Relaxed structures from a DFT study of interstitial H in amorphous In-Ga-Zn oxide (In:Ga:Zn = 3:1:2)

They can include metastable forms and reference structures, such as a clean host or a free molecule. Learned potentials proposed many of the starting structures, and made any amorphous part.

A periodic cell (Ga12HIn36O96Zn24, charge +1), relaxed in r2SCAN:
169
Lattice="12.8635 0 0 0 12.8635 0 0 0 12.8635" pbc="T T T"
Ga 12.068 9.997 0.124
In 10.002 7.819 0.177
O 6.027 8.884 0.189
O 10.2 9.844 0.222
In 3.688 12.276 0.229
In 12.761 4.593 0.336
Zn 3.201 5.793 0.278
O 12.156 8.036 0.31
Zn 4.1 8.798 0.307
O 6.478 1.459 0.352
O 10.891 3.341 0.53
O 1.325 3.159 0.642
O 1.312 6.31 0.725
O 4.33 4.103 0.801
O 2.948 10.336 0.813
O 3.503 1.306 1.024
In 6.878 10.598 1.126
Zn 8.344 1.406 1.219
O 7.921 3.491 1.324
O 4.238 7.124 1.332
In 9.604 4.817 1.405
In 6.397 7.006 1.398
O 8.49 11.899 1.374
O 8.573 6.841 1.452
O 0.129 0.61 1.614
O 5.288 11.889 1.61
Zn 11.63 2.028 1.708
O 0.011 10.486 1.758
Zn 1.821 1.833 1.946
O 11.616 5.468 1.966
In 5.444 1.047 2.148
In 12.777 7.278 2.173
Ga 1.77 10.162 2.219
O 9.975 1.018 2.489
Ga 4.433 4.253 2.611
O 10.706 8.166 2.61
O 7.379 9.065 2.583
O 6.014 5.279 2.953
Ga 8.897 7.978 3.048
O 1.789 8.473 2.983
Ga 9.239 12.198 2.965
O 7.262 1.412 3.325
O 3.005 5.144 3.292
In 3.452 7.177 3.27
In 12.62 12.176 3.292
O 4.933 2.675 3.401
O 12.143 2.866 3.442
In 7.397 3.562 3.391
O 9.537 3.928 3.446
O 1.781 11.542 3.474
O 2.08 2.074 3.795
O 10.715 11.433 3.797
Zn 11.043 9.466 3.981
In 11.556 4.887 4.076
O 0.226 6.543 4.103
O 8.248 6.553 4.051
O 5.203 7.751 4.174
In 10.351 2.053 4.333
Zn 7.277 9.953 4.34
O 8.011 11.741 4.312
H 9.058 6.313 4.614
Zn 3.7 1.922 4.749
Zn 1.708 5.262 4.693
O 9.162 9.101 4.666
Ga 0.609 2.273 4.829
O 12.439 0.656 4.95
In 6.409 6.154 5.015
O 4.028 12.755 5.046
Zn 7.439 0.594 5.105
O 12.541 9.663 5.143
Ga 2.634 11.53 5.093
O 10.377 6.048 5.346
In 1.125 8.205 5.252
O 0.391 4.132 5.43
O 7.072 4.127 5.396
O 2.738 6.832 5.474
O 2.847 9.717 5.577
O 9.328 0.828 5.681
Zn 9.699 11.724 5.665
O 10.619 3.295 6
In 4.526 8.502 6.039
O 6.478 9.369 6.036
O 4.273 2.46 6.557
In 8.64 8.472 6.551
O 1.293 1.935 6.655
In 9.267 4.757 6.749
O 7.968 6.433 6.699
O 1.789 11.902 6.715
O 5.27 6.583 6.79
Zn 11.387 6.826 6.766
O 6.574 0.86 6.923
In 4.483 0.217 7.037
In 6.251 3.112 7.002
Zn 11.919 9.826 6.968
In 0.045 0.181 7.146
O 0.329 7.359 7.067
O 11.204 11.648 7.099
O 8.622 10.784 7.177
In 12.306 3.666 7.278
Zn 3.364 6.202 7.273
Zn 9.85 1.75 7.424
O 10.507 8.49 7.505
O 8.379 3.078 7.775
O 4.548 11.091 7.801
O 3.408 8.354 7.934
In 2.431 10.287 7.913
O 11.723 1.732 7.992
O 11.069 5.255 7.951
In 6.617 10.209 7.966
In 2.618 2.764 8.094
In 6.762 6.454 8.435
Ga 9.845 11.499 8.402
O 3.208 4.765 8.491
O 7.703 8.502 8.538
O 0.387 9.775 8.491
Ga 7.406 0.434 8.6
O 9.209 0.327 8.714
O 6.181 4.333 8.702
O 3.656 0.954 8.794
Ga 0.229 7.933 8.817
O 0.771 3.698 8.865
O 6.588 11.801 9.25
O 0.315 12.68 9.352
O 8.844 6.119 9.479
Zn 7.666 3.329 9.596
In 9.667 8.38 9.559
O 1.6 7.153 9.772
In 12.704 2.037 9.928
Zn 1.589 5.116 9.949
O 11.607 7.525 9.911
O 10.32 10.533 9.888
O 2.874 11.008 9.91
Ga 4.773 11.293 9.853
O 6.822 1.508 9.956
Zn 4.579 4.776 10.034
O 5.366 6.595 9.983
In 3.849 7.978 9.962
Zn 2.14 0.088 10.118
O 10.91 3.351 10.087
In 10.981 5.433 10.123
O 5.389 9.541 10.057
Zn 12.377 10.975 10.08
Zn 4.869 1.464 10.231
O 2.016 2.033 10.544
O 4.858 3.112 11.165
O 12.824 5.397 11.272
Zn 6.913 9.304 11.27
O 4.81 12.546 11.281
O 8.145 3.728 11.382
O 2.953 5.041 11.365
In 8.068 5.971 11.395
O 8.526 8.166 11.382
O 0.278 9.638 11.422
Zn 2.058 10.32 11.61
Zn 6.929 0.235 11.678
In 10.018 2.472 11.669
O 2.869 8.439 11.73
O 12.082 1.528 11.819
In 0.78 7.419 11.756
O 7.47 11.144 11.914
O 1.748 12.34 12.105
O 8.972 0.783 12.185
In 2.97 3.003 12.212
O 10.039 5.843 12.229
In 9.543 11.601 12.213
O 11.711 11.723 12.186
Ga 0.087 0.153 12.627
O 6.477 5.704 12.621
In 6.329 3.57 12.691

A periodic cell (Ga12HIn36O96Zn24, charge +1), relaxed in HSE06:
169
Lattice="12.8635 0 0 0 12.8635 0 0 0 12.8635" pbc="T T T"
Ga 12.059 9.994 0.132
In 9.983 7.823 0.202
O 6.041 8.88 0.214
O 10.194 9.837 0.226
In 3.682 12.275 0.22
O 6.482 1.484 0.341
In 12.76 4.595 0.335
Zn 3.177 5.784 0.278
O 12.142 8.033 0.315
Zn 4.105 8.796 0.31
O 10.898 3.341 0.535
O 1.335 3.191 0.65
O 1.291 6.323 0.71
O 4.34 4.108 0.785
O 2.967 10.34 0.829
O 3.496 1.299 1.002
Zn 8.339 1.441 1.234
In 6.869 10.604 1.151
O 7.918 3.521 1.315
In 6.383 6.959 1.343
O 4.241 7.116 1.325
In 9.611 4.82 1.406
O 8.485 11.902 1.406
O 8.535 6.854 1.463
O 0.123 0.61 1.616
O 5.294 11.917 1.588
Zn 11.621 2.026 1.726
O 0.022 10.479 1.756
Zn 1.822 1.841 1.937
O 11.618 5.454 1.975
In 5.439 1.069 2.111
In 12.764 7.268 2.162
Ga 1.775 10.154 2.222
O 9.962 1.036 2.508
Ga 4.433 4.259 2.592
O 10.673 8.156 2.605
O 7.391 9.131 2.615
O 6.012 5.287 2.924
O 1.804 8.465 2.979
Ga 9.25 12.214 2.983
Ga 8.864 7.997 3.055
O 7.244 1.445 3.314
O 3.017 5.16 3.276
In 3.462 7.182 3.264
In 12.631 12.176 3.291
O 4.901 2.667 3.36
In 7.382 3.585 3.373
O 9.514 3.946 3.446
O 12.111 2.866 3.465
O 1.773 11.52 3.489
O 2.067 2.091 3.791
O 10.729 11.434 3.781
Zn 11.028 9.461 3.975
In 11.559 4.896 4.083
O 0.221 6.547 4.082
O 8.235 6.574 4.075
O 5.191 7.741 4.191
In 10.313 2.098 4.335
O 8.028 11.767 4.329
Zn 7.292 9.981 4.381
H 9.037 6.315 4.622
Zn 3.697 1.911 4.731
Zn 1.704 5.265 4.667
O 9.156 9.097 4.69
Ga 0.597 2.266 4.821
O 12.475 0.633 4.949
In 6.398 6.154 5.011
Zn 7.444 0.619 5.095
O 12.529 9.615 5.142
Ga 2.621 11.523 5.109
O 4.004 12.753 5.077
In 1.13 8.195 5.245
O 0.389 4.132 5.421
O 6.974 4.125 5.353
O 10.383 6.03 5.357
O 2.73 6.827 5.468
O 2.851 9.714 5.586
O 9.333 0.848 5.666
Zn 9.707 11.74 5.668
O 10.623 3.295 6.02
In 4.524 8.509 6.04
O 6.46 9.379 6.058
O 4.279 2.463 6.541
In 8.644 8.447 6.56
O 1.274 1.946 6.652
O 7.977 6.404 6.715
O 1.767 11.882 6.723
In 9.316 4.773 6.805
O 5.278 6.602 6.783
Zn 11.408 6.82 6.764
O 6.568 0.877 6.926
In 4.49 0.229 7.047
In 6.249 3.127 6.991
Zn 11.923 9.814 6.969
In 0.043 0.18 7.146
O 0.344 7.361 7.063
O 11.208 11.642 7.088
O 8.622 10.772 7.177
In 12.335 3.637 7.275
Zn 3.376 6.211 7.268
Zn 9.855 1.755 7.421
O 10.504 8.467 7.499
O 8.378 3.097 7.754
O 4.553 11.116 7.819
O 3.418 8.377 7.943
In 2.437 10.295 7.92
O 11.732 1.726 8.002
In 2.628 2.774 8.043
O 11.122 5.236 7.955
In 6.634 10.199 7.977
In 6.751 6.451 8.424
Ga 9.847 11.489 8.389
O 3.205 4.756 8.466
O 7.711 8.483 8.529
O 0.403 9.758 8.486
Ga 7.404 0.426 8.591
O 9.204 0.314 8.684
O 6.185 4.336 8.686
O 3.644 0.993 8.777
Ga 0.242 7.923 8.811
O 0.794 3.662 8.869
O 6.601 11.791 9.245
O 0.313 12.672 9.349
O 8.887 6.105 9.481
Zn 7.654 3.318 9.586
In 9.684 8.372 9.554
O 1.594 7.146 9.786
O 10.353 10.495 9.832
Ga 4.78 11.288 9.849
O 6.821 1.494 9.948
In 12.719 2.023 9.936
Zn 1.587 5.106 9.95
O 5.338 6.596 9.939
O 11.614 7.511 9.895
O 2.88 11.004 9.911
Zn 4.563 4.776 10.025
In 3.86 8.001 9.961
Zn 2.132 0.076 10.13
O 10.934 3.353 10.109
In 11.002 5.426 10.114
O 5.408 9.546 10.068
Zn 12.371 10.948 10.057
Zn 4.862 1.463 10.229
O 2.002 1.994 10.606
O 4.859 3.114 11.16
O 12.814 5.401 11.281
Zn 6.935 9.312 11.299
O 4.802 12.542 11.273
O 8.162 3.72 11.367
O 2.943 5.02 11.364
In 8.114 5.954 11.384
O 8.543 8.15 11.37
O 0.268 9.633 11.434
Zn 2.051 10.309 11.609
Zn 6.938 0.24 11.681
In 10.039 2.474 11.677
O 2.88 8.443 11.72
O 12.079 1.509 11.811
In 0.757 7.42 11.751
O 7.486 11.154 11.95
O 1.737 12.31 12.125
O 8.986 0.802 12.214
In 2.97 3 12.211
O 11.686 11.721 12.226
O 10.038 5.848 12.272
In 9.536 11.63 12.319
Ga 0.081 0.141 12.631
O 6.494 5.696 12.561
In 6.338 3.575 12.663

A periodic cell (Ga12In36O96Zn24), relaxed in r2SCAN:
168
Lattice="12.8635 0 0 0 12.8635 0 0 0 12.8635" pbc="T T T"
In 9.895 7.785 0.026
Zn 3.124 5.77 0.236
O 10.117 9.797 0.235
Ga 12.007 9.948 0.154
In 3.682 12.248 0.202
O 6.456 1.418 0.293
O 12.031 7.987 0.342
Zn 4.158 8.786 0.293
O 6.105 8.826 0.319
In 12.766 4.595 0.421
O 10.908 3.33 0.501
O 1.38 3.224 0.697
O 4.371 4.101 0.743
O 1.266 6.339 0.776
O 3 10.3 0.834
O 3.495 1.282 0.99
Zn 8.33 1.345 1.162
In 6.925 10.649 1.179
O 7.927 3.45 1.278
In 6.34 6.833 1.259
O 4.206 7.062 1.251
In 9.607 4.772 1.391
O 8.499 12.057 1.353
O 8.529 6.824 1.479
O 0.121 0.625 1.607
O 5.281 11.881 1.592
Zn 11.596 2.025 1.735
O 0.022 10.458 1.728
Zn 1.823 1.813 1.923
O 11.564 5.471 2.022
In 5.442 1.031 2.11
In 12.671 7.309 2.229
Ga 1.773 10.155 2.196
O 9.951 1.109 2.534
Ga 4.435 4.259 2.552
O 7.75 9.439 2.649
O 6.057 5.296 2.83
O 10.684 8.172 2.845
Ga 8.864 7.987 2.932
O 1.748 8.476 2.974
Ga 9.251 12.249 2.975
O 3.012 5.147 3.238
In 3.42 7.191 3.194
O 7.223 1.401 3.324
O 4.889 2.666 3.311
In 7.37 3.512 3.344
In 12.639 12.189 3.28
O 12.097 2.915 3.449
O 1.789 11.547 3.446
O 9.47 4.031 3.477
O 10.76 11.466 3.656
O 2.072 2.039 3.775
O 5.159 7.785 4.064
Zn 10.974 9.562 4.115
In 11.435 4.949 4.191
O 0.162 6.578 4.151
O 8.032 11.839 4.311
In 10.348 2.082 4.397
O 8.025 7.328 4.391
Zn 7.454 9.956 4.498
Zn 1.698 5.312 4.627
Zn 3.716 1.917 4.705
Ga 0.589 2.311 4.765
O 12.439 0.68 4.939
In 6.386 6.171 4.918
Zn 7.445 0.623 5.134
Ga 2.617 11.565 5.085
O 4.013 12.774 5.055
O 6.727 4.094 5.219
In 1.137 8.269 5.234
O 12.566 9.726 5.197
O 9.358 9.656 5.273
O 0.427 4.173 5.394
O 2.733 6.877 5.385
O 10.413 6.21 5.581
O 2.814 9.76 5.582
O 9.349 0.871 5.752
Zn 9.562 11.633 5.756
In 4.524 8.573 5.938
O 10.713 3.449 5.961
O 6.258 9.691 5.958
In 8.997 7.847 6.221
O 4.289 2.449 6.507
O 1.242 1.997 6.621
O 7.905 6.079 6.727
O 5.247 6.673 6.69
O 1.773 11.93 6.71
Zn 11.725 6.743 6.821
O 6.577 0.864 6.936
In 6.295 3.109 6.951
Zn 11.856 9.844 6.994
In 0.031 0.177 7.121
In 4.498 0.212 7.051
In 9.471 4.784 7.085
O 0.584 7.377 7.141
Zn 3.291 6.337 7.237
O 11.169 11.67 7.153
In 12.459 3.568 7.262
Zn 9.844 1.711 7.511
O 10.638 8.369 7.519
O 8.402 11.456 7.455
O 8.413 3.069 7.749
In 2.69 2.824 7.948
O 3.412 8.366 7.924
In 6.757 10.159 7.882
In 2.432 10.302 7.906
O 4.511 11.126 7.87
O 11.728 1.716 7.992
O 11.372 5.213 8.033
O 7.815 8.396 8.242
In 6.645 6.459 8.313
O 3.207 4.837 8.412
Ga 7.496 0.182 8.526
O 0.381 9.798 8.519
Ga 9.922 11.687 8.549
O 6.169 4.286 8.679
O 3.561 1.011 8.752
O 0.892 3.592 8.914
Ga 0.262 7.971 8.871
O 9.29 0.491 9.019
O 6.594 11.632 9.336
O 9.06 6.037 9.362
In 9.682 8.341 9.431
O 0.306 12.658 9.359
Zn 7.581 3.128 9.547
O 6.769 1.342 9.834
O 1.609 7.138 9.824
Ga 4.782 11.196 9.848
Zn 1.611 5.099 9.939
O 5.351 6.566 9.925
O 10.333 10.504 9.885
O 2.849 10.956 9.939
In 12.758 1.982 9.965
Zn 4.577 4.736 9.985
O 11.65 7.538 9.979
In 3.802 7.938 9.967
Zn 2.149 0.023 10.134
O 10.995 3.338 10.098
Zn 12.391 10.935 10.098
Zn 4.835 1.403 10.17
In 11.091 5.417 10.169
O 5.33 9.446 10.195
O 1.969 1.875 10.753
O 4.865 3.061 11.104
In 8.095 5.838 11.19
O 8.479 8.08 11.233
O 4.778 12.505 11.25
O 8.151 3.636 11.286
O 2.971 4.995 11.336
O 0.007 5.375 11.335
Zn 6.898 9.273 11.328
O 0.257 9.585 11.474
Zn 6.904 0.184 11.591
In 10.043 2.419 11.617
Zn 2.052 10.258 11.642
O 12.043 1.448 11.822
In 0.733 7.412 11.8
O 2.864 8.392 11.774
O 7.463 11.097 11.963
O 8.944 0.771 12.121
In 2.998 2.959 12.226
O 9.979 5.79 12.221
In 9.527 11.606 12.237
O 11.677 11.67 12.221
O 1.712 12.229 12.157
O 6.527 5.625 12.46
Ga 0.075 0.1 12.64
In 6.344 3.502 12.619

A periodic cell (Ga12In36O96Zn24), relaxed in HSE06:
168
Lattice="12.8635 0 0 0 12.8635 0 0 0 12.8635" pbc="T T T"
In 9.884 7.796 0.047
Zn 3.108 5.766 0.242
O 10.116 9.798 0.247
Ga 12.002 9.952 0.16
In 3.677 12.253 0.197
O 6.465 1.447 0.293
O 12.022 7.991 0.344
Zn 4.149 8.787 0.299
O 6.104 8.833 0.332
In 12.767 4.599 0.408
O 10.917 3.331 0.505
O 1.389 3.249 0.689
O 4.384 4.101 0.738
O 1.246 6.349 0.755
O 3.01 10.314 0.85
O 3.492 1.282 0.974
Zn 8.326 1.375 1.19
In 6.331 6.823 1.232
In 6.906 10.654 1.196
O 7.924 3.484 1.281
O 4.209 7.061 1.255
In 9.618 4.774 1.394
O 8.482 12.058 1.388
O 8.504 6.841 1.483
O 0.122 0.628 1.604
O 5.286 11.912 1.577
Zn 11.596 2.026 1.744
O 0.034 10.456 1.724
Zn 1.827 1.832 1.915
O 11.571 5.457 2.021
In 5.441 1.057 2.085
In 12.657 7.298 2.218
Ga 1.777 10.149 2.202
O 9.949 1.11 2.546
Ga 4.441 4.264 2.544
O 7.723 9.45 2.666
O 6.054 5.305 2.828
O 10.657 8.164 2.834
Ga 8.836 7.997 2.937
O 1.76 8.468 2.971
Ga 9.262 12.253 2.993
O 3.024 5.158 3.227
In 3.422 7.193 3.197
O 7.213 1.433 3.319
O 4.872 2.662 3.294
In 7.373 3.536 3.342
In 12.648 12.196 3.27
O 12.087 2.913 3.46
O 9.47 4.03 3.473
O 1.776 11.527 3.464
O 10.778 11.464 3.637
O 2.065 2.061 3.769
O 0.163 6.57 4.125
O 5.138 7.783 4.086
Zn 10.97 9.556 4.103
In 11.448 4.944 4.186
O 8.045 11.849 4.323
In 10.339 2.096 4.392
O 8.015 7.325 4.403
Zn 7.448 9.971 4.519
Zn 1.694 5.304 4.608
Zn 3.711 1.907 4.697
Ga 0.586 2.305 4.765
O 12.46 0.669 4.931
In 6.376 6.183 4.913
Zn 7.458 0.638 5.128
Ga 2.6 11.552 5.102
O 3.982 12.771 5.087
O 6.723 4.114 5.213
In 1.138 8.243 5.236
O 12.552 9.664 5.202
O 9.351 9.641 5.267
O 0.425 4.166 5.395
O 2.725 6.862 5.386
O 10.42 6.188 5.567
O 2.811 9.748 5.589
O 9.359 0.88 5.737
Zn 9.568 11.627 5.758
In 4.519 8.581 5.946
O 10.72 3.435 5.958
O 6.238 9.704 5.978
In 9.011 7.83 6.211
O 4.299 2.457 6.498
O 1.24 1.994 6.619
O 5.258 6.687 6.684
O 1.731 11.898 6.71
O 7.927 6.081 6.75
Zn 11.708 6.725 6.841
O 6.576 0.876 6.938
In 6.292 3.124 6.94
In 9.473 4.763 7.048
Zn 11.858 9.828 6.998
In 0.025 0.176 7.118
In 4.509 0.224 7.058
O 0.577 7.352 7.134
O 11.172 11.663 7.143
Zn 3.304 6.338 7.239
In 12.463 3.556 7.259
O 8.402 11.45 7.448
Zn 9.847 1.706 7.506
O 10.625 8.347 7.509
O 8.413 3.072 7.735
In 2.69 2.823 7.926
O 3.415 8.377 7.934
In 6.782 10.151 7.883
In 2.436 10.309 7.912
O 4.489 11.153 7.878
O 11.736 1.714 7.992
O 11.353 5.178 8.023
In 6.64 6.464 8.305
O 7.812 8.388 8.253
O 3.206 4.819 8.396
Ga 7.493 0.179 8.522
O 0.399 9.775 8.507
Ga 9.922 11.674 8.537
O 3.571 1.04 8.741
O 6.18 4.291 8.662
O 0.896 3.577 8.907
Ga 0.285 7.953 8.859
O 9.286 0.475 8.999
O 6.592 11.623 9.315
O 9.095 6.052 9.405
In 9.692 8.322 9.428
O 0.303 12.655 9.356
Zn 7.578 3.127 9.541
O 6.777 1.331 9.84
O 1.615 7.133 9.835
O 10.367 10.462 9.818
Ga 4.781 11.195 9.843
Zn 1.613 5.091 9.941
O 5.324 6.571 9.884
O 11.666 7.519 9.95
O 2.847 10.954 9.94
In 12.767 1.975 9.964
Zn 4.57 4.738 9.974
In 3.81 7.961 9.97
Zn 2.141 0.019 10.139
O 11.013 3.337 10.121
Zn 12.388 10.906 10.065
Zn 4.838 1.404 10.174
In 11.099 5.409 10.15
O 5.334 9.456 10.213
O 1.969 1.866 10.768
O 4.871 3.067 11.104
In 8.133 5.836 11.211
O 8.498 8.086 11.241
O 4.769 12.502 11.246
O 8.161 3.64 11.279
O 2.964 4.978 11.342
O 12.855 5.382 11.334
Zn 6.912 9.287 11.346
O 0.244 9.587 11.48
Zn 6.915 0.196 11.603
In 10.061 2.423 11.629
Zn 2.043 10.256 11.64
O 12.049 1.438 11.81
In 0.712 7.416 11.789
O 2.866 8.4 11.766
O 7.478 11.115 11.992
O 8.966 0.791 12.162
In 3.001 2.962 12.218
O 1.707 12.221 12.168
O 9.981 5.801 12.265
In 9.521 11.634 12.34
O 11.653 11.677 12.26
O 6.539 5.632 12.435
Ga 0.07 0.094 12.639
In 6.352 3.516 12.606

A periodic cell (Ga12HIn36O96Zn24, charge +1), relaxed in r2SCAN:
169
Lattice="12.8635 0 0 0 12.8635 0 0 0 12.8635" pbc="T T T"
Zn 3.122 5.792 0.215
Ga 12.007 9.954 0.152
In 3.673 12.246 0.2
O 6.45 1.429 0.313
O 12.015 7.988 0.326
Zn 4.165 8.793 0.272
O 6.108 8.845 0.304
O 10.114 9.826 0.262
In 12.768 4.584 0.414
O 10.874 3.343 0.527
O 1.379 3.217 0.69
O 4.364 4.1 0.723
O 1.257 6.341 0.76
O 2.995 10.296 0.814
O 3.489 1.275 1.001
Zn 8.321 1.351 1.183
O 4.208 7.072 1.239
In 6.928 10.657 1.183
O 7.98 3.43 1.317
In 9.58 4.871 1.291
In 6.342 6.864 1.268
O 8.533 6.908 1.406
O 8.505 12.079 1.387
O 0.082 0.637 1.618
O 5.274 11.869 1.591
O 0.033 10.451 1.727
Zn 11.541 2.039 1.773
Zn 1.806 1.802 1.91
O 11.566 5.448 2.019
In 5.421 1.01 2.115
In 12.657 7.299 2.217
Ga 1.791 10.14 2.188
Ga 4.404 4.269 2.526
O 9.925 1.171 2.676
O 7.685 9.419 2.677
O 6.03 5.294 2.819
O 10.699 8.194 2.843
Ga 8.876 8.028 2.898
O 1.753 8.469 2.972
Ga 9.235 12.278 3.014
O 2.999 5.162 3.224
In 3.433 7.201 3.183
In 12.659 12.134 3.242
O 7.2 1.371 3.344
O 4.918 2.692 3.296
In 7.265 3.476 3.318
O 1.809 11.538 3.437
O 12.076 2.904 3.484
O 9.239 4.614 3.476
O 10.76 11.502 3.686
O 2.114 2.043 3.756
H 8.951 5.471 3.881
O 0.178 6.566 4.141
O 5.184 7.778 4.058
Zn 10.979 9.578 4.114
In 11.506 4.917 4.193
O 8.138 7.097 4.282
O 8.028 11.842 4.347
Zn 7.392 9.992 4.499
In 10.617 1.759 4.611
Zn 1.725 5.33 4.639
Zn 3.758 1.91 4.695
Ga 0.674 2.317 4.786
O 12.493 0.659 4.934
In 6.369 6.152 4.905
Ga 2.629 11.555 5.083
O 4.023 12.767 5.053
Zn 7.461 0.636 5.165
O 6.768 4.073 5.224
In 1.139 8.268 5.223
O 9.307 9.604 5.204
O 12.573 9.736 5.185
O 0.482 4.158 5.407
O 2.752 6.89 5.385
O 10.44 6.179 5.567
O 2.819 9.751 5.581
O 10.716 3.455 5.85
Zn 9.514 11.552 5.806
O 9.344 0.791 5.883
In 4.516 8.548 5.938
O 6.258 9.65 5.975
In 8.998 7.809 6.168
O 4.295 2.44 6.503
O 1.251 1.967 6.629
O 7.909 6.064 6.692
O 5.249 6.644 6.684
O 1.783 11.917 6.712
Zn 11.719 6.736 6.831
O 6.583 0.85 6.961
In 6.296 3.092 6.954
In 9.465 4.746 7.04
Zn 11.878 9.832 6.992
In 4.502 0.199 7.054
O 0.583 7.37 7.127
In 0.052 0.145 7.171
In 12.452 3.564 7.248
Zn 3.293 6.32 7.241
O 11.172 11.65 7.166
O 10.628 8.367 7.471
O 8.397 11.398 7.495
Zn 9.818 1.677 7.639
O 8.427 3.056 7.764
O 3.422 8.344 7.929
In 6.726 10.121 7.914
In 2.446 10.285 7.908
O 4.513 11.113 7.87
O 11.72 1.714 7.958
In 2.695 2.813 7.959
O 11.344 5.183 8.01
O 7.812 8.367 8.213
In 6.663 6.443 8.297
O 3.213 4.823 8.416
O 0.393 9.79 8.515
Ga 7.491 0.153 8.553
Ga 9.925 11.643 8.569
O 6.177 4.274 8.67
O 3.572 1.004 8.754
O 0.882 3.591 8.897
Ga 0.275 7.96 8.861
O 9.283 0.43 9.089
O 9.037 6.031 9.343
In 9.678 8.327 9.386
O 6.583 11.617 9.355
O 0.298 12.665 9.371
Zn 7.572 3.128 9.563
O 6.779 1.335 9.85
O 1.609 7.125 9.822
Zn 1.603 5.09 9.937
O 5.392 6.548 9.937
O 11.644 7.518 9.941
O 10.356 10.458 9.887
O 2.845 10.963 9.941
Ga 4.771 11.194 9.855
In 12.756 1.995 9.97
Zn 4.584 4.727 9.981
In 3.824 7.911 9.969
Zn 2.149 0.028 10.145
O 10.973 3.32 10.08
In 11.073 5.403 10.149
Zn 12.395 10.919 10.098
Zn 4.841 1.4 10.174
O 5.342 9.438 10.164
O 1.973 1.891 10.733
O 4.874 3.061 11.103
In 8.052 5.865 11.16
O 8.469 8.101 11.191
O 8.146 3.65 11.298
O 2.97 4.998 11.326
O 12.851 5.36 11.325
Zn 6.899 9.303 11.319
O 4.775 12.504 11.257
O 0.257 9.582 11.475
Zn 6.899 0.193 11.608
In 10.038 2.43 11.63
Zn 2.052 10.254 11.637
O 12.044 1.475 11.831
In 0.723 7.405 11.789
O 2.873 8.386 11.758
O 7.474 11.117 11.98
O 8.948 0.789 12.164
In 3 2.965 12.218
O 9.962 5.815 12.174
O 11.68 11.679 12.22
O 1.702 12.242 12.16
In 9.535 11.63 12.255
O 6.554 5.616 12.501
Ga 0.067 0.117 12.643
In 6.351 3.501 12.629
In 9.887 7.83 12.814
